Relaxed point defects in Sr3SiO5 (I4/mcm)

Each is one defect in a periodic cell, named by the atoms that it adds and removes. Nearby atoms may have rearranged, and its site needn't be the most stable one. Unless it was free, the lattice is the bulk crystal's, which may come from another functional.

One O vacancy (O39Si8Sr24, charge +2), loosely relaxed in r2SCAN:
71
Lattice="-6.8675 -6.8675 0 6.8675 -6.8675 0 0 0 10.8158" pbc="T T T"
Sr -1.35 -11.439 -0.001
Sr -2.178 -8.082 0
Sr -1.213 -4.692 -0.001
O 0.733 -11.411 1.649
O -0.865 -9.371 1.686
O 2.506 -7.737 1.685
O -4.549 -7.597 1.651
O 4.543 -6.134 1.65
O -2.505 -6.002 1.685
O 0.868 -4.361 1.684
O -0.733 -2.323 1.651
Sr -0.001 -6.867 2.63
Si -0.02 -10.365 2.673
Si 3.497 -6.888 2.673
Si -3.499 -6.847 2.673
Si 0.021 -3.371 2.673
Sr -3.435 -3.436 2.82
Sr 3.434 -3.436 2.817
Sr 6.865 -6.865 2.897
O 1.005 -9.515 3.628
O -2.651 -7.873 3.627
O 2.645 -5.865 3.627
O -1.004 -4.221 3.627
O -0.98 -11.174 3.72
O 4.307 -7.846 3.72
O -4.307 -5.888 3.72
O 0.978 -2.56 3.72
Sr 1.243 -11.513 5.405
O 3.433 -10.299 5.4
Sr -1.264 -9.055 5.406
Sr -4.647 -8.112 5.406
Sr 2.183 -8.129 5.406
O -0.004 -6.865 5.405
Sr -2.189 -5.602 5.405
Sr 4.644 -5.622 5.406
Sr 1.264 -4.682 5.405
O 3.432 -3.433 5.398
Sr -1.245 -2.222 5.406
O -0.001 0 5.404
O -0.984 -11.168 7.092
O 4.304 -7.849 7.091
O -4.301 -5.883 7.09
O 0.981 -2.563 7.092
O 1.009 -9.522 7.182
O -2.654 -7.878 7.182
O 2.648 -5.863 7.181
O -1.006 -4.218 7.181
Sr -0.002 -0.002 7.909
Sr -3.433 -3.433 7.985
Sr 3.434 -3.435 7.985
Si -0.021 -10.364 8.138
Si 3.497 -6.888 8.137
Si -3.497 -6.848 8.136
Si 0.02 -3.372 8.136
Sr 0.002 -6.871 8.174
O -0.859 -9.367 9.128
O 2.502 -7.731 9.125
O -2.499 -6.009 9.125
O 0.863 -4.367 9.124
O 0.726 -11.418 9.158
O -4.549 -7.593 9.159
O 4.546 -6.137 9.159
O -0.731 -2.325 9.161
Sr 1.214 -9.048 10.814
Sr 4.574 -8.212 10.813
O 0.002 -6.868 10.814
Sr 2.18 -5.652 10.814
Sr -4.572 -5.517 10.814
O -3.431 -3.432 10.803
O 3.434 -3.432 10.802
Sr 1.351 -2.296 10.813

One O vacancy (O39Si8Sr24, charge +1, atomic moments summing to 0.2 μB), loosely relaxed in r2SCAN:
71
Lattice="-6.8675 -6.8675 0 6.8675 -6.8675 0 0 0 10.8158" pbc="T T T"
O -0.001 -6.867 0.001
O 0.84 -11.291 1.681
O -0.893 -9.37 1.701
O 2.505 -7.762 1.701
O -4.423 -7.711 1.683
O -2.504 -5.975 1.7
O 4.424 -6.027 1.68
O 0.893 -4.363 1.702
O -0.841 -2.444 1.681
Sr 0.001 -6.868 2.645
Si -0.009 -10.325 2.692
Si -3.457 -6.859 2.692
Si 3.457 -6.876 2.691
Si 0.008 -3.41 2.692
Sr -3.433 -10.301 2.77
Sr 6.865 -6.867 2.83
Sr -3.434 -3.433 2.768
O -0.949 -11.197 3.705
O 0.957 -9.448 3.679
O -2.578 -7.822 3.681
O 4.33 -7.815 3.705
O -4.331 -5.919 3.703
O 2.579 -5.911 3.678
O -0.958 -4.289 3.678
O 0.947 -2.537 3.705
Sr 1.245 -11.529 5.405
Sr -1.245 -9.054 5.406
Sr -4.66 -8.115 5.405
Sr 2.183 -8.11 5.405
O -0.002 -6.866 5.412
Sr -2.187 -5.624 5.407
Sr 4.662 -5.62 5.405
Sr 1.245 -4.683 5.406
O -3.434 -3.434 5.395
O 3.433 -3.434 5.397
Sr -1.249 -2.206 5.405
O 0.002 -0.002 5.407
O -0.954 -11.19 7.105
O 0.967 -9.457 7.131
O -2.59 -7.833 7.133
O 4.324 -7.821 7.106
O -4.323 -5.912 7.105
O 2.585 -5.906 7.129
O -0.964 -4.28 7.13
O 0.954 -2.545 7.105
Sr 6.866 -6.866 7.981
Sr -3.434 -3.433 8.033
Sr 3.435 -3.435 8.035
Si -0.007 -10.326 8.118
Si -3.459 -6.86 8.119
Si 3.457 -6.875 8.118
Si 0.007 -3.41 8.118
Sr 0.001 -6.869 8.158
O 0.832 -11.301 9.129
O -0.883 -9.364 9.108
O 2.498 -7.752 9.109
O -4.436 -7.698 9.129
O -2.497 -5.984 9.109
O 4.429 -6.03 9.128
O 0.885 -4.371 9.107
O -0.833 -2.437 9.129
Sr -1.298 -11.492 10.814
Sr 1.226 -9.056 10.814
Sr 4.625 -8.164 10.813
Sr -2.188 -8.096 10.814
Sr -4.628 -5.57 10.815
Sr 2.188 -5.642 10.814
Sr -1.225 -4.679 10.814
O -3.433 -3.435 10.799
O 3.432 -3.434 10.8
Sr 1.297 -2.243 10.813

One Sr vacancy (O40Si8Sr23, charge -2), loosely relaxed in r2SCAN:
71
Lattice="-6.8675 -6.8675 0 6.8675 -6.8675 0 0 0 10.8158" pbc="T T T"
Sr -1.229 -11.61 0.094
Sr 4.742 -8.101 0.091
Sr -4.735 -5.642 0.094
Sr 1.23 -2.134 0.091
O 0.97 -11.064 1.696
O -0.882 -9.298 1.68
O -4.192 -7.824 1.686
O 2.441 -7.777 1.688
O -2.417 -5.977 1.694
O 4.191 -5.909 1.692
O 0.891 -4.443 1.683
O -0.964 -2.676 1.699
Sr -3.428 -10.303 2.691
Si 0.003 -10.225 2.698
Si -3.349 -6.87 2.699
Sr 0.007 -6.872 2.685
Si 3.356 -6.874 2.7
Si 0.006 -3.517 2.699
Sr -3.43 -3.437 2.686
O -0.986 -11.052 3.691
O 0.913 -9.339 3.73
O -2.465 -7.791 3.723
O 4.186 -7.85 3.704
O 2.459 -5.962 3.722
O -4.175 -5.887 3.7
O -0.902 -4.402 3.734
O 0.998 -2.69 3.69
Sr 1.234 -11.607 5.309
Sr -4.734 -8.103 5.308
Sr 4.746 -5.643 5.307
Sr -1.224 -2.13 5.311
Sr -1.245 -9.066 5.434
Sr 2.191 -8.117 5.437
Sr -2.191 -5.622 5.437
Sr 1.253 -4.679 5.436
O -3.429 -3.434 5.43
O 3.438 -3.441 5.44
O -0.002 -6.87 5.45
O -6.86 -6.87 5.611
O -0.912 -11.223 7.101
O 0.918 -9.4 7.122
O -2.525 -7.781 7.119
O 4.356 -7.788 7.101
O -4.347 -5.95 7.103
O 2.528 -5.965 7.119
O -0.913 -4.346 7.125
O 0.916 -2.522 7.096
Si 0.005 -10.326 8.108
Si -3.453 -6.873 8.108
Sr 0.007 -6.874 8.095
Si 3.459 -6.871 8.108
Sr -3.432 -3.438 8.102
Si 0.002 -3.418 8.108
Sr 3.436 -3.439 8.103
Sr 0.001 -0.006 8.111
O 0.933 -11.216 9.112
O -0.92 -9.414 9.097
O -4.345 -7.805 9.106
O 2.552 -7.797 9.101
O -2.541 -5.954 9.103
O 4.345 -5.934 9.107
O 0.929 -4.328 9.096
O -0.926 -2.528 9.111
O -6.864 -6.869 10.601
O 0.002 -6.874 10.703
Sr 1.254 -9.065 10.786
Sr -2.192 -8.123 10.788
Sr 2.194 -5.626 10.786
Sr -1.241 -4.677 10.789
O -3.428 -3.441 10.792
O 3.434 -3.438 10.802

One Si vacancy (O40Si7Sr24, charge -4), loosely relaxed in r2SCAN:
71
Lattice="-6.8675 -6.8675 0 6.8675 -6.8675 0 0 0 10.8158" pbc="T T T"
Sr 4.688 -8.122 0.042
Sr 2.181 -5.615 0.041
Sr -1.148 -11.45 0.091
Sr 1.149 -9.154 0.091
Sr -1.245 -4.679 0.067
Sr 1.245 -2.19 0.068
O 1.049 -11.351 1.485
O -1.048 -9.253 1.485
O -4.338 -7.772 1.686
O 2.526 -7.775 1.695
O -2.528 -5.964 1.686
O 4.341 -5.962 1.694
O 0.894 -4.33 1.669
O -0.894 -2.54 1.669
Sr 0.001 -13.199 2.705
Sr -2.896 -10.301 2.705
Sr 2.897 -10.303 2.705
Sr 0 -7.406 2.707
Si -3.433 -6.868 2.684
Si 3.434 -6.868 2.725
Si 0 -3.435 2.704
O -2.527 -7.777 3.713
O 4.339 -7.773 3.721
O -4.339 -5.961 3.714
O 2.53 -5.963 3.721
O -0.895 -4.329 3.74
O 0.896 -2.54 3.739
O -1.048 -11.349 3.925
O 1.048 -9.254 3.926
Sr 1.148 -11.449 5.317
Sr -1.147 -9.155 5.318
Sr 1.245 -4.679 5.342
Sr -1.244 -2.19 5.341
Sr -4.687 -8.121 5.366
Sr -2.18 -5.615 5.367
Sr 2.225 -8.079 5.482
O -0.014 -6.847 5.523
Sr 4.645 -5.658 5.481
O -3.411 -3.45 5.524
O 3.412 -3.419 5.525
O 0.016 -0.023 5.521
O -0.918 -11.222 7.142
O 0.922 -9.382 7.145
O -2.512 -7.788 7.086
O -4.355 -5.948 7.088
O -0.909 -4.346 7.113
O 0.909 -2.523 7.112
O 4.358 -7.791 7.177
O 2.511 -5.945 7.177
Sr 0.001 -13.73 8.111
Sr -3.427 -10.302 8.112
Si 0 -10.302 8.112
Sr 3.428 -10.302 8.112
Si -3.434 -6.868 8.061
Sr 0 -6.875 8.111
Si 0 -3.434 8.112
Si 3.435 -6.868 8.163
O -4.356 -7.793 9.047
O -2.511 -5.946 9.048
O 0.918 -11.222 9.084
O -0.921 -9.383 9.081
O 2.514 -7.788 9.139
O 4.356 -5.947 9.138
O 0.912 -4.343 9.113
O -0.911 -2.526 9.112
Sr -2.223 -8.078 10.743
O 0.016 -6.846 10.699
Sr -4.644 -5.659 10.743
O -3.412 -3.419 10.702
O 3.413 -3.45 10.703
O -0.015 -0.023 10.7

One interstitial O atom (O41Si8Sr24, charge -2), loosely relaxed in r2SCAN:
73
Lattice="-6.8675 -6.8675 0 6.8675 -6.8675 0 0 0 10.8158" pbc="T T T"
Sr 4.731 -8.159 0.015
Sr -1.259 -11.636 0.075
Sr -4.685 -5.668 0.067
Sr -2.131 -8.31 0.154
O 0.024 -6.937 0.397
O 6.83 -6.891 0.424
O 1.115 -10.952 1.742
O 2.721 -7.964 1.713
O 4.034 -5.734 1.707
O 1.061 -4.126 1.652
O -1.15 -9.706 1.846
O -4.142 -7.921 1.755
O -1.103 -2.706 1.807
O -2.717 -5.725 1.886
Sr 3.424 -10.285 2.643
Si 3.376 -6.841 2.697
Si 0.023 -3.461 2.715
Sr 3.342 -3.421 2.677
Si 0.008 -10.35 2.777
Si -3.442 -6.862 2.79
Sr -0.037 -6.883 2.832
Sr 0.048 -0.086 2.862
O -0.62 -11.502 3.737
O 4.479 -7.508 3.683
O 2.282 -6.168 3.706
O -0.65 -4.563 3.699
O 0.793 -2.428 3.73
O 0.666 -9.243 3.784
O -2.371 -7.605 3.772
O -4.55 -6.195 3.777
O -3.364 -10.312 5.12
O 3.391 -10.282 5.113
Sr -1.336 -2.108 5.282
Sr 4.72 -5.6 5.423
Sr 1.268 -11.597 5.464
Sr -1.292 -9.008 5.487
Sr 2.119 -8.124 5.47
Sr -2.144 -5.542 5.456
Sr 1.298 -4.664 5.483
Sr -4.665 -8.12 5.578
O -0.055 -0.081 5.632
O 0.019 -6.884 5.744
O -0.732 -3.83 6.764
O -0.96 -11.077 7.11
O 4.128 -7.915 7.09
O -4.512 -6.059 7.1
O 2.805 -5.715 7.149
O 1.147 -9.613 7.214
O -2.672 -7.978 7.3
O 1.407 -2.718 7.375
O -2.246 -5.495 7.762
Sr -3.319 -3.396 8.022
Sr -3.266 -10.27 8.139
Sr -6.754 -6.852 8.122
Si 3.459 -6.84 8.128
Si 0.107 -3.394 8.078
Si 0.057 -10.353 8.169
Sr -0.25 -6.875 8.215
Si -3.377 -6.722 8.218
O -0.735 -9.31 9.146
O -4.63 -7.534 9.119
O 2.371 -7.545 9.118
O 4.568 -6.179 9.133
O 0.564 -4.606 9.082
O -0.71 -2.359 9.059
O 0.721 -11.407 9.213
O -2.635 -6.452 9.775
O -3.41 -3.413 10.537
O 3.405 -3.487 10.56
Sr 1.314 -9.049 10.792
Sr 2.106 -5.6 10.782
Sr -1.328 -4.77 10.809
Sr 1.293 -2.124 10.759

One interstitial O atom (O41Si8Sr24, charge -1, atomic moments summing to 0.9 μB), loosely relaxed in r2SCAN:
73
Lattice="-6.8675 -6.8675 0 6.8675 -6.8675 0 0 0 10.8158" pbc="T T T"
Sr 1.306 -9.057 0.002
Sr 4.727 -8.145 0.024
Sr -1.255 -11.626 0.06
Sr -4.696 -5.64 0.06
Sr -2.136 -8.293 0.172
O 0.016 -6.934 0.349
O -0.016 -0.019 0.401
O 1.095 -10.974 1.733
O 2.697 -7.962 1.727
O 4.074 -5.772 1.702
O 1.023 -4.178 1.666
O -1.14 -9.68 1.833
O -4.14 -7.941 1.767
O -2.709 -5.762 1.807
O -1.101 -2.708 1.783
Si 3.387 -6.853 2.703
Si -0.003 -3.472 2.719
Sr 3.339 -3.46 2.675
Sr -3.442 -3.447 2.672
Si 0.005 -10.345 2.77
Si -3.432 -6.856 2.772
Sr -0.02 -6.857 2.823
Sr 0.038 -0.065 2.858
O -0.648 -11.474 3.74
O 4.473 -7.547 3.692
O -4.532 -6.155 3.745
O 2.315 -6.137 3.709
O -0.714 -4.545 3.714
O 0.785 -2.44 3.719
O 0.688 -9.245 3.767
O -2.356 -7.565 3.775
O -3.381 -10.302 5.133
O 3.401 -10.297 5.167
Sr -1.315 -2.116 5.312
Sr 2.134 -8.12 5.445
Sr 4.709 -5.602 5.427
Sr 1.263 -11.59 5.457
Sr -1.281 -9.014 5.464
Sr -4.668 -8.122 5.516
Sr -2.133 -5.568 5.516
Sr 1.279 -4.667 5.484
O -0.033 -0.061 5.634
O 0.024 -6.873 5.759
O -0.805 -3.89 6.815
O -0.987 -11.077 7.113
O 4.153 -7.896 7.089
O -4.412 -6.011 7.082
O 1.091 -9.562 7.207
O 2.77 -5.728 7.162
O -2.649 -7.951 7.26
O 1.328 -2.675 7.322
Sr 3.483 -10.196 8.038
O -2.171 -5.474 8.004
Sr -3.309 -10.27 8.109
Sr -6.787 -6.868 8.127
Si 3.465 -6.837 8.128
Si 0.083 -3.395 8.082
Si 0.03 -10.349 8.164
Sr -0.117 -6.937 8.244
Si -3.415 -6.794 8.182
O -4.608 -7.553 9.118
O 2.394 -7.582 9.113
O 4.556 -6.163 9.138
O 0.614 -4.582 9.078
O -0.729 -2.374 9.08
O 0.745 -11.408 9.17
O -0.757 -9.33 9.172
O -2.583 -6.454 9.66
O -3.418 -3.426 10.538
O 3.404 -3.475 10.57
Sr 2.124 -5.603 10.788
Sr -1.301 -4.737 10.798
Sr 1.28 -2.139 10.788

One interstitial Sr atom (O40Si8Sr25, charge +2), loosely relaxed in r2SCAN:
73
Lattice="-6.8675 -6.8675 0 6.8675 -6.8675 0 0 0 10.8158" pbc="T T T"
Sr -1.331 -4.708 0.14
Sr 1.278 -9.034 0.15
O -0.046 -6.878 0.588
O -4.374 -7.764 1.517
O 4.418 -6.001 1.529
O 0.834 -11.297 1.571
O -0.931 -2.477 1.602
O -1.268 -9.843 1.738
O 1.195 -3.907 1.729
O 2.62 -7.792 1.952
O -2.666 -5.886 2.025
Sr 6.83 -6.871 2.526
Si -0.117 -10.597 2.675
Sr 3.414 -10.289 2.654
Sr -0.97 -7.767 2.679
Si -3.754 -6.882 2.734
Si 3.708 -6.84 2.72
Sr 0.908 -5.992 2.68
Si 0.063 -3.149 2.684
Sr 3.395 -3.412 2.87
O 0.688 -9.491 3.562
O -0.687 -4.242 3.627
O 4.649 -7.7 3.702
O -4.766 -6.069 3.679
O 0.816 -2.166 3.723
O -0.842 -11.55 3.761
O -2.979 -7.895 3.794
O 2.932 -5.805 3.753
O -0.018 -6.879 4.824
O 3.409 -10.316 5.125
Sr 2.142 -8.191 5.236
Sr -2.182 -5.565 5.221
O 3.4 -3.431 5.407
Sr 1.209 -11.586 5.471
Sr -1.301 -9.116 5.492
Sr 1.255 -4.644 5.504
Sr -1.259 -2.17 5.473
Sr -4.781 -8.057 5.57
Sr 4.72 -5.682 5.566
O 6.832 -6.877 5.86
O 0.899 -9.313 7.024
O -4.038 -5.806 7.022
O -0.946 -4.461 7.032
O 4.001 -7.992 7.057
O 2.348 -5.997 7.132
O -1.07 -10.966 7.219
O -2.354 -7.779 7.176
O 0.993 -2.776 7.217
Sr 3.401 -3.444 7.967
Si 0.05 -10.19 8.118
Si 3.269 -6.964 8.077
Si -3.311 -6.805 8.075
Si -0.096 -3.586 8.126
Sr -3.452 -3.461 8.102
Sr -0.016 -6.883 8.17
Sr 6.842 -6.892 8.238
O 0.965 -11.256 8.942
O -4.387 -7.678 8.943
O 4.344 -6.096 8.951
O -1.012 -2.551 8.986
O -0.624 -9.22 9.25
O 2.343 -7.698 9.214
O -2.422 -6.031 9.215
O 0.614 -4.558 9.233
O 3.413 -3.45 10.413
Sr -1.246 -11.577 10.645
Sr -2.322 -8.228 10.662
Sr 4.657 -8.126 10.73
Sr -4.701 -5.63 10.733
Sr 2.287 -5.541 10.684
Sr 1.212 -2.183 10.65
O -0.012 -0.024 10.733
O 3.4 -10.307 10.8

One interstitial Sr atom (O40Si8Sr25, charge +1, atomic moments summing to 0.5 μB), relaxed in r2SCAN:
73
Lattice="-6.8675 -6.8675 0 6.8675 -6.8675 0 0 0 10.8158" pbc="T T T"
Sr -1.273 -4.708 0.142
Sr 1.292 -9.036 0.158
O -0.029 -6.873 0.549
O -4.392 -7.78 1.528
O 4.412 -6.039 1.528
O 1.065 -3.956 1.546
O 0.837 -11.271 1.578
O -0.919 -2.442 1.608
O -1.286 -9.846 1.749
O 2.626 -7.832 1.971
O -2.677 -5.916 1.961
Sr -0.026 -0.026 2.526
Sr -0.935 -7.743 2.622
Si -0.133 -10.594 2.684
Si -3.741 -6.894 2.726
Si 3.726 -6.888 2.729
Sr -3.336 -3.404 2.666
Si 0.074 -3.197 2.676
Sr 0.926 -5.936 2.838
Sr 3.268 -3.413 2.903
O 0.639 -9.482 3.595
O -0.868 -4.187 3.587
O 4.688 -7.764 3.677
O -4.735 -6.064 3.679
O 0.812 -2.16 3.69
O -0.826 -11.585 3.754
O -2.947 -7.885 3.787
O 2.996 -5.892 3.809
O -0.046 -6.878 4.927
O 3.379 -10.311 5.152
Sr 2.153 -8.19 5.239
Sr -2.201 -5.562 5.231
O 3.414 -3.418 5.438
Sr 1.208 -11.577 5.45
Sr -1.309 -9.107 5.477
Sr 1.245 -4.604 5.503
Sr -1.243 -2.177 5.455
Sr -4.777 -8.053 5.552
Sr 4.732 -5.685 5.566
O 6.846 -6.874 5.866
O 0.904 -9.312 7.032
O -4.058 -5.801 7.032
O -1.013 -4.385 7.032
O 4.029 -8.005 7.069
O 2.39 -6.004 7.124
O -1.064 -10.969 7.225
O -2.364 -7.764 7.165
O 0.977 -2.73 7.212
Sr 3.382 -3.486 7.97
Si 0.051 -10.187 8.123
Si 3.294 -6.969 8.082
Sr -0.004 -6.881 8.127
Si -3.313 -6.797 8.076
Si -0.101 -3.561 8.112
Sr -3.444 -3.46 8.098
Sr -0.006 -0.007 8.242
O 0.966 -11.248 8.953
O -4.378 -7.672 8.952
O 4.368 -6.103 8.954
O -0.978 -2.536 9.022
O 2.358 -7.706 9.208
O -2.412 -6.026 9.207
O 0.629 -4.575 9.163
O -0.626 -9.215 9.251
O 3.404 -3.458 10.413
Sr 1.2 -2.171 10.636
Sr -1.262 -11.574 10.663
Sr -2.332 -8.234 10.655
Sr 4.666 -8.126 10.735
O 6.864 -6.865 10.735
Sr -4.685 -5.611 10.748
Sr 2.229 -5.555 10.715
O 3.419 -10.305 10.793

O in place of one Sr atom (O41Si8Sr23, charge -2), loosely relaxed in r2SCAN:
72
Lattice="-6.8675 -6.8675 0 6.8675 -6.8675 0 0 0 10.8158" pbc="T T T"
O -0.01 -6.873 0.139
Sr -1.302 -11.646 0.169
Sr 4.766 -8.162 0.168
Sr -4.779 -5.581 0.167
Sr 1.282 -2.103 0.167
O -0.013 -0.015 1.104
O -0.986 -9.505 1.621
O 2.627 -7.849 1.621
O -2.642 -5.886 1.626
O 0.973 -4.241 1.624
O 1.136 -10.923 1.826
O -4.056 -8.016 1.822
O 4.037 -5.721 1.833
O -1.156 -2.829 1.828
Sr 3.425 -10.304 2.736
Si 0.012 -10.175 2.733
Si -3.31 -6.893 2.731
Sr -0.007 -6.875 2.652
Si 3.293 -6.851 2.735
Si -0.028 -3.572 2.734
Sr 3.427 -3.436 2.74
O 0.766 -9.085 3.694
O -2.218 -7.645 3.691
O 2.199 -6.106 3.699
O -0.778 -4.663 3.698
O -0.842 -11.06 3.793
O 4.18 -7.707 3.792
O -4.197 -6.044 3.793
O 0.826 -2.684 3.791
O -3.441 -3.44 5.234
O 3.427 -3.439 5.238
Sr 1.245 -11.633 5.295
Sr -4.768 -8.127 5.295
Sr 4.753 -5.62 5.294
Sr -1.261 -2.112 5.294
Sr -1.254 -9.034 5.472
Sr 2.153 -8.117 5.472
Sr -2.172 -5.631 5.475
Sr 1.239 -4.709 5.475
O -0.007 -0.006 5.67
O -0.009 -6.871 5.818
O 1.008 -9.691 7.048
O -2.829 -7.888 7.048
O 2.812 -5.855 7.051
O -1.032 -4.05 7.051
O -1.069 -11.214 7.214
O 4.328 -7.937 7.211
O -4.353 -5.811 7.217
O 1.056 -2.535 7.212
Si -0.032 -10.341 8.128
Sr 3.422 -10.308 8.057
Si 3.462 -6.898 8.128
Sr 6.854 -6.868 8.065
Si -3.479 -6.849 8.129
Si 0.015 -3.403 8.127
Sr 3.427 -3.439 8.057
Sr -0.007 -6.872 8.233
O -0.839 -9.192 8.965
O 2.313 -7.703 8.966
O -2.329 -6.043 8.965
O 0.818 -4.553 8.966
O 0.732 -11.218 9.268
O -4.357 -7.614 9.267
O 4.346 -6.14 9.267
O -0.742 -2.518 9.266
O 6.866 -6.867 10.422
O -3.438 -3.44 10.58
O 3.426 -3.441 10.581
Sr 1.254 -9.057 10.788
Sr -2.196 -8.134 10.786
Sr 2.179 -5.615 10.786
Sr -1.264 -4.686 10.786

O in place of one Sr atom (O41Si8Sr23, charge -4), loosely relaxed in r2SCAN:
72
Lattice="-6.8675 -6.8675 0 6.8675 -6.8675 0 0 0 10.8158" pbc="T T T"
Sr 4.556 -8.117 0.016
O 6.757 -6.876 0.02
Sr -4.811 -5.48 0.01
Sr -1.206 -4.639 0.008
Sr 1.172 -2.101 0
O -4.459 -7.631 1.742
O -2.292 -6.218 1.678
O 4.296 -5.761 1.745
O 1.022 -4.143 1.716
O -0.943 -2.484 1.715
O 0.704 -11.382 1.763
O 2.713 -7.825 1.796
Sr 0.23 -7.603 1.926
O -1.319 -9.617 2.31
Sr -0.014 -13.702 2.682
Sr 3.374 -10.203 2.653
Si -3.393 -6.829 2.703
Si 3.512 -6.782 2.743
Si -0.008 -3.386 2.711
Sr 3.273 -3.418 2.8
Si -0.086 -10.498 2.862
O -4.144 -5.664 3.563
O 0.97 -9.534 3.679
O 4.534 -7.618 3.703
O -0.947 -4.258 3.71
O 0.887 -2.487 3.739
O -2.786 -7.808 3.847
O 2.557 -5.968 3.777
O -0.694 -11.515 3.953
O 3.465 -10.148 5.339
Sr 1.363 -11.584 5.402
Sr -1.304 -9.035 5.433
Sr -4.7 -8.164 5.408
Sr 2.094 -8.097 5.41
O -6.713 -6.95 5.412
O -0.054 -6.945 5.442
Sr 4.691 -5.687 5.419
Sr -2.142 -5.616 5.406
Sr 1.14 -4.812 5.419
O 3.404 -3.514 5.409
Sr -1.214 -2.168 5.399
O -0.661 -11.514 6.854
O -2.808 -7.796 6.981
O 4.502 -7.657 7.102
O 2.556 -5.967 7.059
O -0.991 -4.226 7.113
O 0.88 -2.492 7.075
O 1.017 -9.544 7.151
O -4.125 -5.627 7.241
Si -0.06 -10.5 7.953
Sr 3.271 -3.408 8.032
Si -3.407 -6.803 8.115
Si 3.516 -6.793 8.077
Sr 6.833 -6.834 8.146
Si -0.027 -3.376 8.106
Sr 3.373 -10.191 8.2
O -1.303 -9.602 8.453
Sr 0.234 -7.583 8.86
O 4.335 -5.775 9.049
O 0.7 -11.394 9.065
O 2.718 -7.804 9.057
O -4.493 -7.587 9.068
O -2.302 -6.211 9.146
O 0.995 -4.156 9.091
O -0.939 -2.461 9.113
Sr -1.142 -11.212 10.815
O -3.493 -10.141 10.761
O -0.142 -8.975 10.795
Sr -2.3 -8.137 10.813
O 0.277 -6.346 10.811
Sr 2.366 -5.447 10.809
O -3.343 -3.564 10.798

O in place of one Sr atom (O41Si8Sr23, charge -1, atomic moments summing to 0.8 μB), loosely relaxed in r2SCAN:
72
Lattice="-6.8675 -6.8675 0 6.8675 -6.8675 0 0 0 10.8158" pbc="T T T"
Sr -1.347 -11.548 0.132
Sr 4.609 -8.237 0.076
O -0.009 -6.874 0.14
Sr -4.624 -5.511 0.075
Sr 1.329 -2.198 0.132
O -0.008 -0.007 0.052
O 6.861 -6.865 1.411
O -0.986 -9.484 1.632
O 2.6 -7.88 1.634
O -2.617 -5.866 1.633
O 0.97 -4.264 1.633
O 1.106 -10.964 1.754
O -4.065 -7.977 1.761
O 4.048 -5.771 1.761
O -1.119 -2.78 1.752
Si 0.014 -10.212 2.711
Si -3.331 -6.877 2.713
Sr -0.008 -6.871 2.688
Si 3.314 -6.87 2.714
Si -0.03 -3.533 2.71
Sr 3.427 -3.44 2.748
Sr -3.441 -3.44 2.778
O 0.793 -9.148 3.684
O -2.261 -7.65 3.685
O 2.246 -6.096 3.687
O -0.813 -4.594 3.684
O -0.857 -11.093 3.758
O 4.206 -7.727 3.764
O -4.221 -6.02 3.765
O 0.841 -2.652 3.758
O 3.426 -10.306 5.25
O 3.427 -3.438 5.221
Sr 1.225 -11.631 5.298
Sr -4.765 -8.107 5.293
Sr 4.747 -5.638 5.293
Sr -1.24 -2.116 5.297
Sr -1.26 -9.046 5.454
Sr 2.16 -8.123 5.457
Sr -2.177 -5.622 5.458
Sr 1.243 -4.699 5.454
O 6.859 -6.873 5.739
O -0.008 -6.872 5.79
O 1.038 -9.67 7.117
O -2.799 -7.922 7.116
O 2.784 -5.822 7.116
O -1.056 -4.074 7.117
O -1.091 -11.147 7.159
O 4.263 -7.95 7.158
O -4.279 -5.795 7.159
O 1.075 -2.601 7.159
Sr 3.425 -10.306 7.959
Sr 3.427 -3.439 7.976
Si -0.036 -10.371 8.13
Si -3.501 -6.85 8.127
Si 3.485 -6.895 8.127
Sr 6.86 -6.873 8.104
Si 0.019 -3.375 8.13
Sr -0.009 -6.873 8.222
O -0.788 -9.247 9.051
O 2.368 -7.653 9.056
O -2.385 -6.093 9.057
O 0.769 -4.499 9.052
O 0.663 -11.381 9.217
O -4.512 -7.546 9.215
O 4.496 -6.202 9.217
O -0.678 -2.362 9.216
O 3.425 -10.306 10.521
O 3.425 -3.44 10.537
Sr 1.212 -9.056 10.782
Sr -2.19 -8.115 10.785
Sr 2.172 -5.632 10.785
Sr -1.228 -4.69 10.781
